Relaxed structures from a DFT study of Cu substituting for Al at the Σ5 (310)[001] symmetric tilt grain boundary in θ-CuAl2

They can include metastable forms and reference structures, such as a clean host or a free molecule. Learned potentials proposed many of the starting structures, and made any amorphous part.

A periodic cell (Al111Cu57), relaxed in r2SCAN with the first 28 atoms held:
168
Lattice="9.5995 0 0 -2.3999 9.4891 0 0 0 26.7024" pbc="T T T"
Cu 1.197 1.057 0
Cu 3.603 1.057 0
Cu 5.996 1.057 0
Cu 8.403 1.057 0
Al 0 3.394 0
Al 4.8 3.394 0
Al 2.4 5.23 0
Al 7.2 5.23 0
Al 0 6.384 0
Al 4.8 6.384 0
Al 2.4 8.301 0
Al 7.2 8.301 0
Al 0 8.804 1.514
Al 4.8 8.804 1.514
Al 2.4 2.554 1.641
Al 7.2 2.554 1.641
Cu -1.173 4.744 1.987
Cu 1.174 4.744 1.987
Cu 3.627 4.744 1.987
Cu 5.973 4.744 1.987
Cu -1.173 4.744 24.716
Cu 1.174 4.744 24.716
Cu 3.627 4.744 24.716
Cu 5.973 4.744 24.716
Al 2.4 2.554 25.062
Al 7.2 2.554 25.062
Al 0 8.804 25.188
Al 4.8 8.804 25.188
Al 0.001 0.736 2.248
Al 4.8 0.733 2.248
Al 7.199 6.95 2.279
Al 2.399 6.952 2.277
Al -0.005 3.121 3.523
Al 4.794 3.12 3.52
Al -0.004 6.307 3.621
Al 4.796 6.306 3.622
Cu -1.199 8.569 3.792
Cu 1.192 8.569 3.795
Cu 3.6 8.568 3.795
Cu 5.992 8.569 3.791
Al 2.395 1.317 4.082
Al 7.197 1.317 4.082
Al 2.396 4.511 4.219
Al 7.196 4.51 4.216
Al 2.385 6.947 5.399
Al 7.186 6.945 5.389
Al -0.007 0.611 5.457
Al 4.792 0.609 5.464
Cu 3.588 2.847 5.734
Cu 8.389 2.848 5.74
Cu 1.19 2.85 5.739
Cu 5.991 2.851 5.733
Al -0.012 5.101 6.017
Al 4.78 5.1 6.018
Al -0.012 8.296 6.057
Al 4.784 8.297 6.058
Al 2.381 1.213 7.293
Al 7.18 1.212 7.293
Al 2.381 4.433 7.355
Al 7.18 4.434 7.351
Cu -1.219 6.681 7.632
Cu 3.57 6.68 7.647
Cu 5.972 6.68 7.632
Cu 1.181 6.679 7.65
Al 2.377 8.918 7.902
Al 7.173 8.912 7.886
Al -0.02 2.563 7.975
Al 4.781 2.582 7.964
Al -0.01 5.013 9.141
Al 4.75 5.024 9.148
Al -0.01 8.209 9.301
Al 4.751 8.207 9.302
Cu 3.565 0.957 9.526
Cu 5.981 0.958 9.527
Cu 1.175 0.935 9.563
Cu 8.37 0.936 9.566
Al 2.37 3.194 9.731
Al 7.177 3.195 9.73
Al 7.17 6.376 9.841
Al 2.375 6.564 9.946
Al 4.767 2.53 11.043
Al -0.025 2.547 11.093
Al 7.172 8.761 11.108
Cu 2.37 8.92 11.183
Cu 1.204 4.761 11.344
Cu 5.991 4.741 11.37
Cu 8.341 4.746 11.353
Cu 3.543 4.751 11.361
Al -0.006 6.941 11.724
Al 4.753 6.931 11.72
Al 2.413 0.599 11.806
Al 7.133 0.588 11.804
Al -0.033 1.147 13.334
Al 4.777 1.114 13.312
Al 2.32 3.062 13.3
Al 7.218 3.058 13.305
Al 4.764 4.111 13.332
Al -0.027 4.322 13.342
Al 2.378 6.069 13.358
Al 7.159 6.066 13.354
Cu -1.233 8.403 13.356
Cu 1.176 8.39 13.388
Cu 3.566 8.375 13.388
Cu 5.975 8.392 13.355
Al 7.176 0.649 14.861
Al 2.367 0.661 14.86
Al -0.033 6.898 14.991
Al 4.773 6.881 14.988
Cu 1.196 4.705 15.346
Cu 3.544 4.687 15.314
Cu 5.991 4.691 15.309
Cu 8.339 4.705 15.338
Al -0.03 2.502 15.602
Al 4.771 2.48 15.614
Al 2.369 8.73 15.612
Al 7.169 8.727 15.598
Al 2.377 6.325 16.866
Al 7.167 6.33 16.86
Al 2.369 3.149 16.968
Al 7.168 3.153 16.966
Cu 1.175 0.893 17.138
Cu 3.566 0.894 17.145
Cu 5.979 0.895 17.143
Cu 8.368 0.896 17.14
Al 4.773 8.148 17.418
Al -0.025 8.152 17.427
Al -0.032 4.96 17.568
Al 4.771 4.957 17.553
Al -0.017 2.526 18.727
Al 4.784 2.526 18.728
Al 2.376 8.864 18.814
Al 7.171 8.867 18.817
Cu -1.222 6.635 19.082
Cu 1.176 6.629 19.084
Cu 3.579 6.629 19.081
Cu 5.975 6.626 19.077
Al 2.385 4.385 19.347
Al 7.187 4.385 19.346
Al 2.38 1.179 19.403
Al 7.182 1.178 19.404
Al -0.013 8.268 20.647
Al 4.789 8.267 20.643
Al -0.018 5.057 20.698
Al 4.782 5.057 20.697
Cu 1.193 2.816 20.967
Cu 3.591 2.811 20.964
Cu 5.993 2.816 20.967
Cu 8.39 2.812 20.966
Al -0.004 0.58 21.236
Al 4.797 0.578 21.233
Al 2.387 6.919 21.321
Al 7.186 6.92 21.32
Al 2.398 4.483 22.485
Al 7.198 4.484 22.484
Al 2.394 1.297 22.625
Al 7.195 1.297 22.627
Cu -1.197 8.553 22.91
Cu 1.194 8.554 22.912
Cu 3.603 8.552 22.909
Cu 5.993 8.553 22.912
Al 0.001 6.295 23.078
Al 4.801 6.294 23.077
Al -0.004 3.113 23.182
Al 4.796 3.112 23.183
Al 2.399 6.945 24.43
Al 7.2 6.945 24.43
Al 0.002 0.722 24.455
Al 4.802 0.721 24.455

A periodic cell (Al111Cu57), relaxed in r2SCAN with the first 28 atoms held:
168
Lattice="9.5995 0 0 -2.3999 9.4891 0 0 0 26.7024" pbc="T T T"
Cu 1.197 1.057 0
Cu 3.603 1.057 0
Cu 5.996 1.057 0
Cu 8.403 1.057 0
Al 0 3.394 0
Al 4.8 3.394 0
Al 2.4 5.23 0
Al 7.2 5.23 0
Al 0 6.384 0
Al 4.8 6.384 0
Al 2.4 8.301 0
Al 7.2 8.301 0
Al 0 8.804 1.514
Al 4.8 8.804 1.514
Al 2.4 2.554 1.641
Al 7.2 2.554 1.641
Cu -1.173 4.744 1.987
Cu 1.174 4.744 1.987
Cu 3.627 4.744 1.987
Cu 5.973 4.744 1.987
Cu -1.173 4.744 24.716
Cu 1.174 4.744 24.716
Cu 3.627 4.744 24.716
Cu 5.973 4.744 24.716
Al 2.4 2.554 25.062
Al 7.2 2.554 25.062
Al 0 8.804 25.188
Al 4.8 8.804 25.188
Al 0 0.729 2.246
Al 4.8 0.727 2.245
Al 2.399 6.95 2.275
Al 7.199 6.95 2.275
Al -0.005 3.115 3.522
Al 4.795 3.115 3.52
Al -0.003 6.303 3.621
Al 4.797 6.303 3.618
Cu -1.199 8.563 3.794
Cu 1.192 8.564 3.793
Cu 3.601 8.563 3.791
Cu 5.992 8.564 3.792
Al 2.397 1.31 4.08
Al 7.198 1.309 4.082
Al 2.398 4.497 4.217
Al 7.197 4.498 4.218
Al 2.384 6.936 5.384
Al 7.188 6.937 5.385
Al -0.006 0.596 5.469
Al 4.792 0.594 5.467
Cu 1.192 2.834 5.74
Cu 3.59 2.83 5.737
Cu 5.992 2.833 5.736
Cu 8.389 2.833 5.742
Al -0.015 5.081 6.009
Al 4.784 5.077 6.007
Al -0.013 8.286 6.06
Al 4.786 8.292 6.053
Al 2.385 1.196 7.302
Al 7.179 1.201 7.303
Al 2.385 4.408 7.356
Al 7.179 4.407 7.361
Cu -1.221 6.654 7.631
Cu 1.175 6.65 7.63
Cu 3.576 6.658 7.612
Cu 5.977 6.658 7.614
Al 2.367 8.894 7.891
Al 7.184 8.893 7.892
Al -0.016 2.547 7.976
Al 4.781 2.551 7.976
Al 4.77 4.995 9.135
Al -0.029 4.985 9.162
Al 4.768 8.203 9.229
Al -0.025 8.172 9.296
Cu 1.186 0.919 9.567
Cu 3.573 0.929 9.569
Cu 5.971 0.932 9.568
Cu 8.364 0.925 9.567
Al 2.379 3.187 9.748
Al 7.165 3.189 9.751
Al 2.367 6.355 9.844
Al 7.178 6.356 9.846
Al -0.026 2.522 11.036
Al 4.769 2.547 11.139
Al 2.377 8.756 11.107
Al 7.166 8.755 11.108
Cu 3.544 4.728 11.343
Cu 5.99 4.732 11.343
Cu 1.187 4.724 11.41
Cu 8.35 4.722 11.412
Al 4.78 6.986 11.628
Al -0.035 6.91 11.712
Al 2.389 0.703 11.849
Al 7.159 0.723 11.853
Al 4.765 1.12 13.355
Al -0.011 1.166 13.354
Al 2.755 3.247 13.359
Al 6.776 3.252 13.353
Al -0.034 3.911 13.354
Cu 4.764 5.142 13.354
Al 2.336 6.089 13.351
Al 7.195 6.095 13.351
Cu -1.233 8.42 13.353
Cu 1.173 8.396 13.352
Cu 3.573 8.421 13.353
Cu 5.97 8.46 13.353
Al 2.386 0.699 14.858
Al 7.156 0.722 14.854
Al -0.035 6.909 14.993
Al 4.777 6.985 15.08
Cu 1.186 4.724 15.294
Cu 8.348 4.724 15.294
Cu 3.543 4.731 15.365
Cu 5.99 4.732 15.363
Al 4.767 2.549 15.569
Al 2.373 8.758 15.599
Al 7.163 8.757 15.599
Al -0.027 2.523 15.671
Al 2.366 6.353 16.863
Al 7.175 6.354 16.862
Al 2.374 3.186 16.958
Al 7.161 3.188 16.957
Cu 1.183 0.919 17.136
Cu 3.57 0.928 17.137
Cu 5.968 0.932 17.135
Cu 8.36 0.925 17.139
Al -0.024 8.172 17.409
Al -0.031 4.985 17.544
Al 4.771 8.205 17.479
Al 4.768 4.995 17.573
Al -0.017 2.549 18.727
Al 4.782 2.551 18.728
Al 2.363 8.894 18.815
Al 7.181 8.892 18.814
Cu 1.174 6.649 19.075
Cu -1.222 6.654 19.075
Cu 3.574 6.66 19.095
Cu 5.976 6.656 19.092
Al 2.386 4.407 19.346
Al 7.182 4.407 19.345
Al 2.383 1.195 19.402
Al 7.177 1.2 19.402
Al -0.012 8.287 20.644
Al -0.019 5.079 20.695
Al 4.78 5.076 20.698
Al 4.787 8.291 20.652
Cu 1.192 2.834 20.963
Cu 3.589 2.829 20.966
Cu 5.992 2.834 20.968
Cu 8.389 2.83 20.962
Al -0.004 0.595 21.234
Al 4.794 0.595 21.236
Al 2.382 6.936 21.322
Al 7.188 6.936 21.32
Al 2.398 4.497 22.485
Al 7.199 4.498 22.485
Al 2.394 1.308 22.623
Al 7.194 1.307 22.62
Cu -1.198 8.562 22.909
Cu 1.193 8.564 22.913
Cu 3.603 8.562 22.912
Cu 5.993 8.564 22.913
Al 0.001 6.303 23.081
Al 4.801 6.303 23.084
Al -0.004 3.118 23.18
Al 4.797 3.118 23.182
Al 2.399 6.948 24.429
Al 7.2 6.949 24.429
Al 0.002 0.728 24.456
Al 4.802 0.726 24.457

A slab (Al111Cu57), relaxed in r2SCAN with the first 28 atoms held:
168
Lattice="9.5995 0 0 -2.3999 9.4891 0 0 0 38.23" pbc="T T F"
Cu -1.171 4.779 16.171
Cu 1.175 4.779 16.171
Cu 3.628 4.779 16.171
Cu 5.974 4.779 16.171
Al 2.402 2.585 16.505
Al 7.201 2.585 16.505
Al 0.002 8.845 16.641
Al 4.801 8.845 16.641
Al 0.002 6.408 18.136
Al 4.801 6.408 18.136
Cu 1.198 1.093 18.152
Cu 3.605 1.093 18.152
Cu 5.998 1.093 18.152
Cu 8.405 1.093 18.152
Al 0.002 3.423 18.158
Al 4.801 3.423 18.158
Al 2.402 5.254 18.166
Al 7.201 5.254 18.166
Al 2.402 8.339 18.163
Al 7.201 8.339 18.163
Al 0.002 8.835 19.67
Al 4.801 8.835 19.67
Al 2.402 2.576 19.808
Al 7.201 2.576 19.808
Cu -1.171 4.767 20.154
Cu 1.176 4.767 20.154
Cu 3.628 4.767 20.154
Cu 5.975 4.767 20.154
Al 2.412 0.142 6.517
Al 7.211 0.141 6.517
Al 0.011 6.916 6.59
Al 4.81 6.916 6.59
Cu -1.177 4.748 6.791
Cu 1.203 4.748 6.787
Cu 3.622 4.748 6.79
Cu 6.003 4.748 6.788
Al 2.413 8.762 7.138
Al 7.213 8.762 7.138
Al 0.011 2.615 7.181
Al 4.811 2.616 7.183
Al 2.409 3.214 8.347
Al 7.209 3.214 8.347
Al 2.413 6.341 8.286
Al 7.213 6.341 8.286
Cu 1.214 0.978 8.627
Cu 3.605 0.978 8.627
Cu 6.014 0.978 8.627
Cu 8.405 0.978 8.627
Al 0.017 5.064 9.021
Al 4.816 5.064 9.021
Al 0.011 8.248 8.976
Al 4.811 8.247 8.976
Al 0.005 2.603 10.166
Al 4.804 2.603 10.166
Al 2.411 8.93 10.275
Al 7.211 8.93 10.275
Cu -1.19 6.697 10.546
Cu 1.217 6.697 10.547
Cu 3.61 6.697 10.546
Cu 6.017 6.697 10.547
Al 2.412 4.45 10.758
Al 7.211 4.45 10.758
Al 2.406 1.225 10.88
Al 7.206 1.225 10.88
Al 0.007 5.127 12.142
Al 4.807 5.127 12.143
Al 0.008 8.322 12.114
Al 4.808 8.323 12.115
Cu 1.206 2.885 12.399
Cu 3.602 2.885 12.403
Cu 6.005 2.885 12.4
Cu 8.402 2.885 12.403
Al 0.004 0.637 12.688
Al 4.804 0.637 12.688
Al 2.412 6.974 12.777
Al 7.212 6.974 12.778
Al 2.4 4.54 13.942
Al 7.2 4.54 13.942
Al 2.403 1.35 14.064
Al 7.203 1.35 14.063
Cu -1.193 8.602 14.369
Cu 1.201 8.6 14.367
Cu 3.606 8.602 14.369
Cu 6.001 8.6 14.368
Al 0.003 6.338 14.54
Al 4.801 6.339 14.54
Al 0.003 3.156 14.627
Al 4.803 3.156 14.627
Al 0 0.771 15.909
Al 4.799 0.77 15.909
Al 2.402 6.984 15.892
Al 7.201 6.983 15.892
Al 0.002 0.749 20.407
Al 4.801 0.75 20.408
Al 2.401 6.971 20.433
Al 7.201 6.971 20.436
Al 0.006 3.139 21.677
Al 4.805 3.141 21.68
Al 0.001 6.319 21.792
Al 4.801 6.32 21.79
Cu -1.193 8.58 21.956
Cu 1.199 8.579 21.954
Cu 3.607 8.58 21.952
Cu 5.999 8.58 21.959
Al 2.404 1.328 22.243
Al 7.202 1.328 22.244
Al 2.403 4.532 22.384
Al 7.2 4.53 22.382
Al 0.006 0.617 23.628
Al 4.805 0.616 23.622
Al 7.208 6.95 23.565
Al 2.408 6.955 23.566
Cu 1.207 2.859 23.893
Cu 3.604 2.862 23.897
Cu 6.007 2.861 23.899
Cu 8.404 2.861 23.891
Al 0.006 5.107 24.183
Al 4.805 5.109 24.181
Al 0.007 8.293 24.216
Al 4.803 8.293 24.215
Al 2.408 1.216 25.43
Al 7.208 1.214 25.429
Al 2.404 4.426 25.538
Al 7.211 4.426 25.537
Cu -1.19 6.673 25.815
Cu 1.208 6.672 25.813
Cu 3.611 6.673 25.815
Cu 6.008 6.673 25.809
Al 2.407 8.909 26.043
Al 0.007 2.606 26.124
Al 4.806 2.606 26.131
Al 7.207 8.912 26.056
Al 0.011 5.015 27.345
Al 4.811 5.018 27.351
Al 0.014 8.222 27.46
Al 4.81 8.225 27.461
Cu 1.214 0.977 27.67
Cu 3.601 0.969 27.655
Cu 6.014 0.97 27.655
Cu 8.402 0.979 27.667
Al 2.405 3.212 27.948
Al 7.206 3.212 27.947
Al 7.206 6.369 28.048
Al 2.406 6.379 28.054
Al 0.004 2.521 29.248
Al 4.803 2.518 29.225
Al 7.21 8.836 29.182
Al 2.409 8.856 29.194
Cu -1.188 4.738 29.596
Cu 1.2 4.741 29.595
Cu 3.61 4.756 29.59
Cu 6.003 4.752 29.589
Al 2.414 0.656 29.932
Al 7.2 0.653 29.928
Al 0.007 6.978 29.871
Al 4.803 6.974 29.877
Al 2.409 6.398 31.019
Al 7.203 6.397 31.017
Al 2.459 3.082 31.144
Al 7.158 3.075 31.14
Cu -1.202 8.529 31.411
Cu 1.218 8.533 31.419
Cu 3.593 8.539 31.417
Cu 6.013 8.532 31.409
Cu 4.809 3.609 31.474
Al 0.005 1.195 31.633
Al 4.802 1.216 31.73
Al 0.009 3.885 31.704

A slab (Al111Cu57), relaxed in r2SCAN with the first 28 atoms held:
168
Lattice="9.5995 0 0 -2.3999 9.4891 0 0 0 38.23" pbc="T T F"
Cu -1.171 4.779 16.171
Cu 1.175 4.779 16.171
Cu 3.628 4.779 16.171
Cu 5.974 4.779 16.171
Al 2.402 2.585 16.505
Al 7.201 2.585 16.505
Al 0.002 8.845 16.641
Al 4.801 8.845 16.641
Al 0.002 6.408 18.136
Al 4.801 6.408 18.136
Cu 1.198 1.093 18.152
Cu 3.605 1.093 18.152
Cu 5.998 1.093 18.152
Cu 8.405 1.093 18.152
Al 0.002 3.423 18.158
Al 4.801 3.423 18.158
Al 2.402 5.254 18.166
Al 7.201 5.254 18.166
Al 2.402 8.339 18.163
Al 7.201 8.339 18.163
Al 0.002 8.835 19.67
Al 4.801 8.835 19.67
Al 2.402 2.576 19.808
Al 7.201 2.576 19.808
Cu -1.171 4.767 20.154
Cu 1.176 4.767 20.154
Cu 3.628 4.767 20.154
Cu 5.975 4.767 20.154
Al 2.412 0.143 6.518
Al 7.212 0.142 6.518
Al 0.012 6.917 6.59
Al 4.811 6.916 6.591
Cu -1.177 4.749 6.791
Cu 1.203 4.749 6.788
Cu 3.623 4.749 6.791
Cu 6.003 4.749 6.788
Al 2.413 8.763 7.139
Al 7.213 8.763 7.139
Al 0.012 2.617 7.183
Al 4.811 2.616 7.182
Al 2.409 3.215 8.347
Al 7.209 3.215 8.347
Al 2.414 6.342 8.287
Al 7.214 6.342 8.287
Cu 1.215 0.979 8.628
Cu 3.605 0.979 8.628
Cu 6.014 0.979 8.628
Cu 8.405 0.979 8.627
Al 0.017 5.065 9.021
Al 4.817 5.065 9.021
Al 0.012 8.248 8.976
Al 4.811 8.248 8.977
Al 0.005 2.604 10.166
Al 4.805 2.604 10.166
Al 2.411 8.93 10.275
Al 7.211 8.93 10.276
Cu -1.189 6.697 10.546
Cu 1.217 6.698 10.547
Cu 3.61 6.697 10.546
Cu 6.017 6.698 10.547
Al 2.412 4.451 10.758
Al 7.211 4.451 10.758
Al 2.406 1.226 10.88
Al 7.206 1.226 10.88
Al 0.007 5.128 12.143
Al 4.807 5.128 12.143
Al 0.009 8.323 12.115
Al 4.808 8.323 12.115
Cu 1.206 2.886 12.4
Cu 3.603 2.886 12.403
Cu 6.006 2.886 12.4
Cu 8.402 2.886 12.403
Al 0.004 0.638 12.688
Al 4.804 0.638 12.688
Al 2.412 6.975 12.778
Al 7.212 6.975 12.778
Al 2.4 4.54 13.942
Al 7.2 4.54 13.943
Al 2.403 1.351 14.064
Al 7.203 1.351 14.064
Cu -1.193 8.602 14.369
Cu 1.201 8.6 14.367
Cu 3.606 8.602 14.369
Cu 6.001 8.6 14.368
Al 0.002 6.339 14.54
Al 4.802 6.339 14.541
Al 0.003 3.156 14.627
Al 4.803 3.156 14.627
Al -0.001 0.771 15.909
Al 4.799 0.771 15.909
Al 2.402 6.984 15.892
Al 7.201 6.984 15.892
Al 0.001 0.749 20.408
Al 4.802 0.75 20.407
Al 2.403 6.972 20.435
Al 7.201 6.972 20.434
Al 0.006 3.14 21.679
Al 4.805 3.14 21.678
Al 0.002 6.321 21.792
Al 4.802 6.321 21.792
Cu -1.192 8.581 21.954
Cu 1.201 8.581 21.955
Cu 3.607 8.583 21.956
Cu 6 8.581 21.96
Al 2.404 1.328 22.241
Al 7.204 1.329 22.242
Al 2.401 4.531 22.382
Al 7.201 4.531 22.383
Al 0.007 0.617 23.628
Al 4.806 0.616 23.629
Al 2.412 6.954 23.561
Al 7.209 6.953 23.566
Cu 1.207 2.86 23.895
Cu 3.605 2.862 23.892
Cu 6.008 2.859 23.896
Cu 8.403 2.86 23.895
Al 0.004 5.108 24.181
Al 4.81 5.112 24.181
Al 0.006 8.296 24.213
Al 4.805 8.301 24.22
Al 2.41 1.219 25.432
Al 7.209 1.222 25.447
Al 2.409 4.433 25.524
Al 7.208 4.431 25.533
Cu -1.186 6.68 25.814
Cu 1.21 6.678 25.805
Cu 3.612 6.679 25.811
Cu 6.01 6.681 25.815
Al 0.007 2.605 26.13
Al 4.808 2.607 26.129
Al 2.414 8.917 26.06
Al 7.204 8.918 26.057
Al 0.012 5.021 27.34
Al 4.816 5.022 27.341
Al 0.022 8.227 27.462
Al 4.806 8.227 27.471
Cu 1.214 0.971 27.664
Cu 3.607 0.977 27.662
Cu 6.018 0.988 27.689
Cu 8.401 0.983 27.69
Al 2.408 3.215 27.922
Al 7.208 3.224 27.941
Al 2.413 6.39 28.046
Al 7.208 6.365 28.05
Al 0.028 2.526 29.247
Al 2.418 8.842 29.193
Al 7.211 8.836 29.184
Al 4.784 2.526 29.251
Cu -1.183 4.737 29.6
Cu 5.999 4.739 29.603
Cu 1.212 4.757 29.551
Cu 3.61 4.761 29.554
Al 2.418 0.624 29.923
Al 0.028 6.963 29.869
Al 4.789 6.984 29.883
Al 7.203 0.71 29.985
Cu 2.413 2.938 30.895
Al 7.203 6.42 30.989
Al 2.415 6.31 31.107
Al 7.212 3.154 31.196
Cu -1.189 8.513 31.413
Cu 1.225 8.482 31.421
Cu 3.59 8.534 31.418
Cu 6.025 8.564 31.406
Al 0.115 1.212 31.651
Al 4.708 1.196 31.654
Al 0.166 3.89 31.667
Al 4.658 3.885 31.671

A slab (Al111Cu57), relaxed in r2SCAN with the first 28 atoms held:
168
Lattice="9.5995 0 0 -2.3999 9.4891 0 0 0 38.23" pbc="T T F"
Cu -1.171 4.779 16.171
Cu 1.175 4.779 16.171
Cu 3.628 4.779 16.171
Cu 5.974 4.779 16.171
Al 2.402 2.585 16.505
Al 7.201 2.585 16.505
Al 0.002 8.845 16.641
Al 4.801 8.845 16.641
Al 0.002 6.408 18.136
Al 4.801 6.408 18.136
Cu 1.198 1.093 18.152
Cu 3.605 1.093 18.152
Cu 5.998 1.093 18.152
Cu 8.405 1.093 18.152
Al 0.002 3.423 18.158
Al 4.801 3.423 18.158
Al 2.402 5.254 18.166
Al 7.201 5.254 18.166
Al 2.402 8.339 18.163
Al 7.201 8.339 18.163
Al 0.002 8.835 19.67
Al 4.801 8.835 19.67
Al 2.402 2.576 19.808
Al 7.201 2.576 19.808
Cu -1.171 4.767 20.154
Cu 1.176 4.767 20.154
Cu 3.628 4.767 20.154
Cu 5.975 4.767 20.154
Al 2.411 0.142 6.519
Al 7.211 0.142 6.519
Al 0.008 6.917 6.591
Al 4.808 6.917 6.591
Cu -1.179 4.749 6.792
Cu 3.621 4.749 6.791
Cu 1.201 4.75 6.789
Cu 6.001 4.75 6.789
Al 2.413 8.763 7.142
Al 7.212 8.762 7.142
Al 0.01 2.618 7.184
Al 4.81 2.618 7.184
Al 2.408 3.215 8.347
Al 7.208 3.215 8.347
Al 2.413 6.342 8.287
Al 7.212 6.342 8.287
Cu 1.214 0.98 8.628
Cu 3.604 0.98 8.628
Cu 6.013 0.98 8.628
Cu 8.404 0.98 8.628
Al 0.016 5.065 9.022
Al 4.815 5.065 9.022
Al 0.011 8.249 8.977
Al 4.81 8.248 8.977
Al 0.004 2.604 10.167
Al 4.803 2.604 10.167
Al 2.41 8.931 10.276
Al 7.21 8.931 10.276
Cu -1.19 6.698 10.547
Cu 1.216 6.698 10.548
Cu 3.61 6.698 10.547
Cu 6.016 6.698 10.548
Al 2.411 4.452 10.759
Al 7.211 4.452 10.759
Al 2.406 1.226 10.881
Al 7.205 1.225 10.881
Al 0.007 5.128 12.143
Al 4.806 5.128 12.144
Al 0.008 8.323 12.116
Al 4.808 8.323 12.116
Cu 1.205 2.886 12.399
Cu 3.602 2.886 12.403
Cu 6.005 2.886 12.4
Cu 8.401 2.886 12.403
Al 0.004 0.638 12.688
Al 4.803 0.638 12.688
Al 2.411 6.975 12.778
Al 7.211 6.975 12.778
Al 2.399 4.54 13.942
Al 7.2 4.541 13.943
Al 2.402 1.351 14.063
Al 7.203 1.35 14.064
Cu -1.194 8.602 14.369
Cu 1.201 8.601 14.368
Cu 3.606 8.603 14.37
Cu 6.001 8.601 14.367
Al 0.002 6.339 14.54
Al 4.802 6.34 14.541
Al 0.003 3.156 14.626
Al 4.802 3.157 14.627
Al -0.001 0.771 15.908
Al 4.799 0.772 15.908
Al 2.401 6.984 15.893
Al 7.201 6.984 15.893
Al 0.001 0.752 20.404
Al 4.801 0.754 20.409
Al 2.402 6.972 20.433
Al 7.201 6.973 20.433
Al 0.006 3.138 21.677
Al 4.806 3.144 21.688
Al 0.002 6.325 21.785
Al 4.801 6.321 21.79
Cu -1.193 8.585 21.95
Cu 1.2 8.584 21.955
Cu 3.607 8.583 21.953
Cu 5.999 8.584 21.955
Al 2.406 1.332 22.247
Al 7.202 1.331 22.247
Al 2.405 4.53 22.383
Al 7.2 4.534 22.384
Al 0.007 0.623 23.624
Al 4.806 0.619 23.627
Al 2.41 6.953 23.558
Al 7.208 6.958 23.557
Cu 1.209 2.865 23.892
Cu 3.607 2.866 23.91
Cu 6.006 2.865 23.913
Cu 8.403 2.867 23.89
Al 0.008 5.109 24.178
Al 4.804 5.11 24.184
Al 0.005 8.299 24.212
Al 4.803 8.3 24.212
Al 2.409 1.22 25.43
Al 7.21 1.222 25.43
Al 2.403 4.421 25.552
Al 7.214 4.424 25.553
Cu -1.188 6.679 25.801
Cu 1.209 6.673 25.798
Cu 3.612 6.672 25.804
Cu 6.009 6.678 25.799
Al 2.406 8.91 26.044
Al 7.212 8.921 26.041
Al 0.007 2.619 26.12
Al 4.807 2.601 26.161
Al 0.012 5.021 27.337
Al 4.815 5.037 27.36
Al 0.012 8.236 27.44
Al 4.815 8.249 27.425
Cu 1.216 0.996 27.652
Cu 3.608 0.968 27.661
Cu 6.01 0.972 27.66
Cu 8.407 0.999 27.651
Al 2.462 3.217 27.974
Al 7.158 3.215 27.968
Al 2.399 6.387 28.031
Al 7.22 6.391 28.027
Cu 4.807 2.702 29.06
Al 2.415 8.836 29.141
Al 0.009 2.554 29.213
Al 7.212 8.84 29.159
Cu -1.183 4.769 29.579
Cu 1.208 4.771 29.589
Cu 3.612 4.836 29.585
Cu 6.012 4.828 29.573
Al 4.814 7.038 29.845
Al 2.396 0.651 29.883
Al 7.227 0.66 29.882
Al 0.01 6.996 29.86
Al 2.465 3.081 31.031
Al 7.17 3.088 31.038
Al 2.417 6.442 31.036
Al 7.205 6.404 31.044
Al 4.805 1.328 31.314
Cu -1.199 8.54 31.392
Cu 1.226 8.586 31.373
Cu 3.597 8.601 31.379
Cu 6.023 8.553 31.395
Al 0.018 1.218 31.593
Al 4.817 4.032 31.64
Al 0.019 3.905 31.679
